Relaxed structures from a DFT study of a (001) superlattice of rutile TiO2 and SiO2; 1 and 1 cation planes in turn, stress-free

They can include metastable forms, forms that only their symmetry keeps from distorting, and reference structures, such as a clean host or a free molecule. Many lattices were held, and may come from another functional. Learned potentials proposed many of the starting structures, and made any amorphous part.

A crystal, started in the rutile structure (TiSiO4), relaxed in PBEsol with the lattice free:
{"group": "Cmmm", "cell": {"a": 6.238, "b": 6.295, "c": 2.783}, "sites": [["O", "4h", 0.2098, 0.5, 0.5], ["O", "4i", 0, 0.1834, 0], ["Si", "2d", 0, 0, 0.5], ["Ti", "2b", 0, 0.5, 0]]}

A crystal, started in the rutile structure (TiSiO4), relaxed in r2SCAN+rVV10 with the lattice free:
{"group": "Cmmm", "cell": {"a": 6.207, "b": 6.274, "c": 2.787}, "sites": [["O", "4h", 0.2107, 0.5, 0.5], ["O", "4i", 0, 0.1831, 0], ["Si", "2d", 0, 0, 0.5], ["Ti", "2b", 0, 0.5, 0]]}

A crystal, started in the rutile structure (TiSiO4), relaxed in LDA with the lattice free:
{"group": "Cmmm", "cell": {"a": 6.192, "b": 6.241, "c": 2.767}, "sites": [["O", "4h", 0.2102, 0.5, 0.5], ["O", "4i", 0, 0.1839, 0], ["Si", "2d", 0, 0, 0.5], ["Ti", "2b", 0, 0.5, 0]]}
